Relaxed structures: F-43m TiPtSn(100) on I-4 Cu2ZnGeTe4(001)

4 cells of TiPtSn(100) on 2 of Cu2ZnGeTe4(001), with [011] along [110]; the film is strained by −3.0% and −3.0% in the plane and +3.3% along its normal. The learned potential PET-MAD placed the film on the substrate, for up to three pairs of terminations. DFT then relaxed up to 6 Å on each side of the interface, with the rest of the substrate held and the rest of the film rigid, and the same atoms of each slab alone.

The interface (16 Cu, 8 Ge, 32 Pt, 32 Sn, 32 Te, 32 Ti and 8 Zn atoms), relaxed in r2SCAN+rVV10:
160
Lattice="5.9938 5.9938 0 -5.9938 5.9938 0 0 0 61.44" pbc="T T F"
Ge 1.368 9.97 6.81
Te 1.425 7.291 6.92
Te 1.09 2.091 7.135
Te -1.075 3.926 7.146
Te -1.348 10.322 7.12
Cu 3.636 6.529 7.931
Zn 0.06 0.183 8.623
Cu 2.967 3.017 8.63
Zn -0.08 5.886 8.64
Cu 2.914 8.94 8.554
Te -1.522 7.536 10.09
Te 1.458 10.464 10.098
Te -1.576 1.617 10.219
Te 1.525 4.445 10.184
Cu 0 2.997 11.661
Ge -2.997 5.994 11.661
Ge 2.997 5.994 11.661
Cu 0 8.991 11.661
Te 1.432 1.493 13.168
Te -1.432 4.501 13.168
Te 1.432 7.486 13.168
Te -1.432 10.495 13.168
Cu 0 0 14.643
Zn -2.997 2.997 14.643
Zn 2.997 2.997 14.643
Cu 0 5.994 14.643
Te -4.501 4.562 16.118
Te 1.493 4.562 16.118
Te -1.493 7.426 16.118
Te 4.501 7.426 16.118
Ge 0 2.997 17.626
Cu -2.997 5.994 17.626
Cu 2.997 5.994 17.626
Ge 0 8.991 17.626
Te -1.565 4.489 19.133
Te 4.429 4.489 19.133
Te -4.429 7.498 19.133
Te 1.565 7.498 19.133
Zn 0 0 20.608
Cu -2.997 2.997 20.608
Cu 2.997 2.997 20.608
Zn 0 5.994 20.608
Te -1.504 1.565 22.083
Te 1.504 4.429 22.083
Te -1.504 7.559 22.083
Te 1.504 10.423 22.083
Cu 0 2.997 23.591
Ge -2.997 5.994 23.591
Ge 2.997 5.994 23.591
Cu 0 8.991 23.591
Te 1.456 1.546 25.056
Te -1.443 4.449 25.103
Te 1.357 7.437 25.106
Te -1.375 10.532 25.128
Zn 2.996 8.889 26.549
Zn 2.983 3.129 26.621
Cu 0.025 0.097 26.674
Cu -0.086 5.909 26.672
Te -4.424 4.509 28.109
Te -1.46 7.523 28.128
Te 1.586 4.771 28.223
Te 4.301 7.332 28.212
Ge 1.371 1.553 28.276
Cu -1.862 4.999 28.633
Pt -0.105 3.114 29.641
Pt -0.003 9.073 29.728
Sn 4.361 4.673 31.03
Ti -4.493 4.614 31.073
Ti 1.466 4.604 31.065
Sn -4.452 7.492 31.109
Ti -1.562 7.55 31.055
Sn 1.573 7.459 31.07
Ti 4.413 7.565 31.079
Sn -1.627 4.673 31.173
Pt -0.053 0.084 32.691
Pt -3.051 3.07 32.721
Pt 2.958 3.092 32.687
Pt -0.026 6.093 32.719
Sn -1.54 1.579 34.286
Ti 1.451 1.589 34.287
Sn -4.545 4.587 34.281
Ti -1.54 4.582 34.298
Sn 1.462 4.58 34.282
Ti 4.452 4.58 34.274
Sn -1.546 7.584 34.278
Ti 1.452 7.583 34.292
Pt -0.045 3.086 35.877
Pt -3.042 6.082 35.877
Pt 2.952 6.082 35.877
Pt -0.045 9.079 35.877
Ti -1.543 1.586 37.472
Sn 1.454 1.587 37.471
Ti -4.54 4.583 37.472
Sn -1.543 4.584 37.471
Ti 1.454 4.583 37.472
Sn 4.451 4.584 37.471
Ti -1.543 7.58 37.472
Sn 1.454 7.581 37.471
Pt -0.045 0.089 39.069
Pt -3.042 3.086 39.069
Pt 2.952 3.086 39.069
Pt -0.045 6.082 39.069
Sn -1.543 1.587 40.663
Ti 1.454 1.586 40.664
Sn -4.54 4.584 40.663
Ti -1.543 4.583 40.664
Sn 1.454 4.584 40.663
Ti 4.45 4.583 40.664
Sn -1.543 7.581 40.663
Ti 1.454 7.58 40.664
Pt -0.045 3.086 42.26
Pt -3.042 6.082 42.26
Pt 2.952 6.082 42.26
Pt -0.045 9.079 42.26
Ti -1.543 1.586 43.855
Sn 1.454 1.587 43.854
Ti -4.54 4.583 43.855
Sn -1.543 4.584 43.854
Ti 1.454 4.583 43.855
Sn 4.451 4.584 43.854
Ti -1.543 7.58 43.855
Sn 1.454 7.581 43.854
Pt -0.045 0.089 45.452
Pt -3.042 3.086 45.452
Pt 2.952 3.086 45.452
Pt -0.045 6.082 45.452
Sn -1.543 1.587 47.046
Ti 1.454 1.586 47.047
Sn -4.54 4.584 47.046
Ti -1.543 4.583 47.047
Sn 1.454 4.584 47.046
Ti 4.45 4.583 47.047
Sn -1.543 7.581 47.046
Ti 1.454 7.58 47.047
Pt -0.045 3.086 48.643
Pt -3.042 6.082 48.643
Pt 2.952 6.082 48.643
Pt -0.045 9.079 48.643
Sn 1.453 1.589 50.205
Sn -1.543 4.582 50.205
Sn 4.451 4.582 50.205
Sn 1.453 7.583 50.205
Ti -1.542 1.588 50.261
Ti -4.541 4.584 50.261
Ti 1.453 4.584 50.261
Ti -1.542 7.582 50.261
Pt -0.043 0.089 51.831
Pt -3.04 3.086 51.834
Pt 2.954 3.086 51.834
Pt -0.043 6.082 51.831
Ti -4.433 7.474 53.249
Ti 1.561 7.474 53.249
Ti -1.641 4.684 53.253
Ti 4.353 4.684 53.253
Sn -1.305 1.818 53.63
Sn 1.221 4.347 53.629
Sn -1.305 7.812 53.63
Sn 1.222 10.34 53.629
Pt -3.041 6.078 54.687
Pt 2.953 6.078 54.687

The strained slab of F-43m TiPtSn(100) alone (32 Pt, 32 Sn and 32 Ti atoms), relaxed in r2SCAN+rVV10:
96
Lattice="5.9938 5.9938 0 -5.9938 5.9938 0 0 0 38.4" pbc="T T F"
Pt -0.041 3.082 6.741
Pt -0.041 9.076 6.741
Sn -1.724 4.765 7.89
Sn 4.27 4.765 7.89
Sn -4.352 7.394 7.891
Sn 1.642 7.394 7.891
Ti -1.493 1.63 8.148
Ti 1.411 4.534 8.148
Ti -1.493 7.624 8.148
Ti 1.411 10.528 8.148
Pt -0.041 0.086 9.656
Pt -3.038 3.083 9.656
Pt 2.956 3.083 9.656
Pt -0.041 6.079 9.656
Sn -1.541 1.583 11.247
Ti 1.456 1.586 11.204
Sn -4.534 4.583 11.247
Ti -1.537 4.579 11.204
Sn 1.46 4.583 11.247
Ti 4.457 4.579 11.204
Sn -1.541 7.576 11.247
Ti 1.456 7.58 11.204
Pt -0.041 3.082 12.819
Pt -3.038 6.079 12.819
Pt 2.955 6.079 12.819
Pt -0.041 9.076 12.819
Ti -1.54 1.583 14.414
Sn 1.458 1.583 14.413
Ti -4.537 4.58 14.414
Sn -1.539 4.58 14.413
Ti 1.457 4.58 14.414
Sn 4.455 4.58 14.413
Ti -1.54 7.577 14.414
Sn 1.458 7.577 14.413
Pt -0.041 0.086 16.011
Pt -3.038 3.082 16.011
Pt 2.955 3.082 16.011
Pt -0.041 6.079 16.011
Sn -1.539 1.583 17.605
Ti 1.457 1.583 17.606
Sn -4.536 4.58 17.605
Ti -1.54 4.58 17.606
Sn 1.458 4.58 17.605
Ti 4.454 4.58 17.606
Sn -1.539 7.577 17.605
Ti 1.457 7.577 17.606
Pt -0.041 3.082 19.203
Pt -3.038 6.079 19.203
Pt 2.955 6.079 19.203
Pt -0.041 9.076 19.203
Ti -1.54 1.583 20.797
Sn 1.458 1.583 20.796
Ti -4.537 4.58 20.797
Sn -1.539 4.58 20.796
Ti 1.457 4.58 20.797
Sn 4.455 4.58 20.796
Ti -1.54 7.577 20.797
Sn 1.458 7.577 20.796
Pt -0.041 0.086 22.394
Pt -3.038 3.082 22.394
Pt 2.955 3.082 22.394
Pt -0.041 6.079 22.394
Sn -1.539 1.583 23.988
Ti 1.457 1.583 23.989
Sn -4.536 4.58 23.988
Ti -1.54 4.58 23.989
Sn 1.458 4.58 23.988
Ti 4.454 4.58 23.989
Sn -1.539 7.577 23.988
Ti 1.457 7.577 23.989
Pt -0.041 3.082 25.585
Pt -3.038 6.079 25.585
Pt 2.955 6.079 25.585
Pt -0.041 9.076 25.585
Sn 1.457 1.586 27.147
Sn -1.539 4.579 27.147
Sn 4.455 4.579 27.147
Sn 1.457 7.579 27.147
Ti -1.539 1.585 27.203
Ti -4.537 4.581 27.203
Ti 1.457 4.581 27.203
Ti -1.539 7.579 27.203
Pt -0.039 0.085 28.773
Pt -3.036 3.083 28.776
Pt 2.958 3.083 28.776
Pt -0.039 6.079 28.773
Ti -1.637 4.681 30.195
Ti 4.357 4.681 30.195
Ti -4.43 7.471 30.191
Ti 1.564 7.471 30.191
Sn -1.301 1.815 30.572
Sn 1.225 4.343 30.571
Sn -1.301 7.809 30.572
Sn 1.225 10.337 30.571
Pt -3.037 6.075 31.63
Pt 2.957 6.075 31.63
